Relaxed structures: R-3m KPrTe2(0001) on P63/mmc InSe(0001)

6 cells of KPrTe2(0001) on 8 of InSe(0001), with [1-100] along [11-20]; the film is strained by +0.5% and +0.5% in the plane and −0.4% along its normal. The learned potential PET-MAD placed the film on the substrate, for up to three pairs of terminations. DFT then relaxed up to 6 Å on each side of the interface, with the rest of the substrate held and the rest of the film rigid, and the same atoms of each slab alone.

The interface (48 In, 18 K, 18 Pr, 48 Se and 36 Te atoms), relaxed in r2SCAN+rVV10:
168
Lattice="8.0513 0 0 0 13.9452 0 0 0 64" pbc="T T F"
Se 0.006 2.33 7.596
Se 4.032 2.33 7.596
Se 2.019 5.816 7.596
Se 6.045 5.816 7.596
Se 0.006 9.303 7.596
Se 4.032 9.303 7.596
Se 2.019 12.789 7.596
Se 6.045 12.789 7.596
In 2.019 1.17 8.865
In 6.044 1.17 8.865
In 0.006 4.656 8.865
In 4.032 4.656 8.865
In 2.019 8.142 8.865
In 6.044 8.142 8.865
In 0.006 11.629 8.865
In 4.032 11.629 8.865
In 2.013 1.162 11.663
In 6.038 1.162 11.663
In 0 4.648 11.663
In 4.026 4.648 11.663
In 2.013 8.135 11.663
In 6.038 8.135 11.663
In 0 11.621 11.663
In 4.026 11.621 11.663
Se 0 2.324 12.931
Se 4.026 2.324 12.931
Se 2.013 5.81 12.931
Se 6.038 5.81 12.931
Se 0 9.297 12.931
Se 4.026 9.297 12.931
Se 2.013 12.783 12.931
Se 6.038 12.783 12.931
Se 2.013 1.162 16.06
Se 6.038 1.162 16.06
Se 0 4.648 16.06
Se 4.026 4.648 16.06
Se 2.013 8.135 16.06
Se 6.038 8.135 16.06
Se 0 11.621 16.06
Se 4.026 11.621 16.06
In 0 2.324 17.327
In 4.026 2.324 17.327
In 2.013 5.81 17.327
In 6.038 5.81 17.327
In 0 9.297 17.327
In 4.026 9.297 17.327
In 2.013 12.783 17.327
In 6.038 12.783 17.327
In 0 2.324 20.119
In 4.026 2.324 20.119
In 2.013 5.81 20.119
In 6.038 5.81 20.119
In 0 9.297 20.119
In 4.026 9.297 20.119
In 2.013 12.783 20.119
In 6.038 12.783 20.119
Se 2.013 1.162 21.386
Se 6.038 1.162 21.386
Se 0 4.648 21.386
Se 4.026 4.648 21.386
Se 2.013 8.135 21.386
Se 6.038 8.135 21.386
Se 0 11.621 21.386
Se 4.026 11.621 21.386
Se 0 2.324 24.515
Se 4.026 2.324 24.515
Se 2.013 5.81 24.515
Se 6.038 5.81 24.515
Se 0 9.297 24.515
Se 4.026 9.297 24.515
Se 2.013 12.783 24.515
Se 6.038 12.783 24.515
In 2.006 1.159 25.768
In 6.045 1.158 25.769
In 0 4.648 25.791
In 4.027 4.654 25.753
In 2.01 8.135 25.781
In 6.041 8.136 25.782
In 0 11.619 25.796
In 4.026 11.621 25.761
In 1.952 1.136 28.547
In 6.11 1.131 28.55
In 4.028 4.72 28.519
In 4.028 11.64 28.54
In 8.048 4.606 28.599
In 1.976 8.137 28.576
In 6.076 8.133 28.578
In 8.048 11.582 28.606
Se 4.031 2.332 29.666
Se 4.025 9.293 29.821
Se 0.004 2.306 29.906
Se 2.015 5.805 29.851
Se 6.035 5.807 29.859
Se 0.001 9.282 29.91
Se 2.023 12.775 29.858
Se 6.029 12.772 29.865
K 3.971 6.813 32.642
K 3.969 11.447 32.651
K 3.94 2.125 32.839
Te 1.256 6.792 34.63
Te 5.333 9.118 34.639
Te 1.256 11.437 34.631
Te 1.222 2.14 34.664
Te 5.332 4.487 34.656
Te 5.338 13.741 34.669
Pr 6.655 2.144 36.429
Pr 2.596 4.475 36.403
Pr 6.67 6.798 36.411
Pr 2.604 9.114 36.393
Pr 6.673 11.43 36.416
Pr 2.595 13.754 36.407
Te 3.962 2.142 38.19
Te 7.987 4.466 38.19
Te 3.962 6.791 38.19
Te 7.987 9.115 38.19
Te 3.962 11.439 38.19
Te 7.987 13.763 38.19
K 1.276 2.142 40.46
K 5.302 4.466 40.46
K 1.276 6.79 40.46
K 5.302 9.114 40.46
K 1.276 11.439 40.46
K 5.302 13.763 40.46
Te 6.644 2.142 42.732
Te 2.618 4.466 42.732
Te 6.644 6.79 42.732
Te 2.618 9.115 42.732
Te 6.644 11.439 42.732
Te 2.618 13.763 42.732
Pr 3.962 2.143 44.505
Pr 7.987 4.467 44.505
Pr 3.962 6.791 44.505
Pr 7.987 9.115 44.505
Pr 3.962 11.439 44.505
Pr 7.987 13.764 44.505
Te 1.278 2.142 46.278
Te 5.303 4.466 46.278
Te 1.278 6.791 46.278
Te 5.303 9.115 46.278
Te 1.278 11.439 46.278
Te 5.303 13.763 46.278
K 6.644 2.142 48.548
K 2.618 4.466 48.548
K 6.644 6.79 48.548
K 2.618 9.114 48.548
K 6.644 11.439 48.548
K 2.618 13.763 48.548
Te 3.96 2.142 50.819
Te 7.986 4.466 50.819
Te 3.96 6.79 50.819
Te 7.986 9.115 50.819
Te 3.96 11.439 50.819
Te 7.986 13.763 50.819
Pr 1.256 2.138 52.615
Pr 5.327 4.464 52.6
Pr 1.256 6.787 52.615
Pr 5.327 9.112 52.6
Pr 1.256 11.435 52.615
Pr 5.327 13.76 52.6
Te 6.669 2.141 54.389
Te 2.602 4.464 54.418
Te 6.669 6.79 54.389
Te 2.602 9.112 54.418
Te 6.669 11.438 54.389
Te 2.602 13.76 54.418
K 3.987 2.137 56.324
K 3.987 6.785 56.324
K 3.987 11.434 56.324

The strained slab of R-3m KPrTe2(0001) alone (18 K, 18 Pr and 36 Te atoms), relaxed in r2SCAN+rVV10:
72
Lattice="8.0513 0 0 0 13.9452 0 0 0 38.4" pbc="T T F"
K 3.937 2.137 7.443
K 3.939 6.786 7.442
K 3.939 11.435 7.442
Te 1.244 2.137 9.337
Te 5.331 4.461 9.327
Te 1.245 6.785 9.337
Te 5.331 9.109 9.327
Te 1.245 11.434 9.337
Te 5.331 13.758 9.327
Pr 6.667 2.136 11.117
Pr 2.595 4.46 11.105
Pr 6.667 6.784 11.116
Pr 2.595 9.109 11.105
Pr 6.667 11.433 11.116
Pr 2.595 13.757 11.105
Te 3.96 2.136 12.885
Te 7.986 4.46 12.885
Te 3.96 6.785 12.885
Te 7.986 9.109 12.885
Te 3.96 11.433 12.885
Te 7.986 13.757 12.885
K 1.275 2.136 15.155
K 5.301 4.46 15.155
K 1.275 6.784 15.155
K 5.301 9.108 15.155
K 1.275 11.433 15.155
K 5.301 13.757 15.155
Te 6.643 2.136 17.426
Te 2.617 4.46 17.426
Te 6.643 6.784 17.426
Te 2.617 9.109 17.426
Te 6.643 11.433 17.426
Te 2.617 13.757 17.426
Pr 3.961 2.137 19.199
Pr 7.986 4.461 19.199
Pr 3.961 6.785 19.199
Pr 7.986 9.109 19.199
Pr 3.961 11.434 19.199
Pr 7.986 13.758 19.199
Te 1.277 2.136 20.972
Te 5.302 4.46 20.972
Te 1.277 6.785 20.972
Te 5.302 9.109 20.972
Te 1.277 11.433 20.972
Te 5.302 13.757 20.972
K 6.643 2.136 23.242
K 2.617 4.46 23.242
K 6.643 6.784 23.242
K 2.617 9.108 23.242
K 6.643 11.433 23.242
K 2.617 13.757 23.242
Te 3.959 2.136 25.513
Te 7.985 4.46 25.513
Te 3.959 6.784 25.513
Te 7.985 9.109 25.513
Te 3.959 11.433 25.513
Te 7.985 13.757 25.513
Pr 1.255 2.132 27.31
Pr 5.325 4.458 27.295
Pr 1.255 6.781 27.31
Pr 5.325 9.106 27.295
Pr 1.255 11.429 27.31
Pr 5.325 13.754 27.295
Te 6.668 2.135 29.084
Te 2.601 4.458 29.113
Te 6.668 6.784 29.084
Te 2.601 9.106 29.113
Te 6.668 11.432 29.084
Te 2.601 13.754 29.113
K 3.986 2.131 31.018
K 3.986 6.779 31.018
K 3.986 11.428 31.018
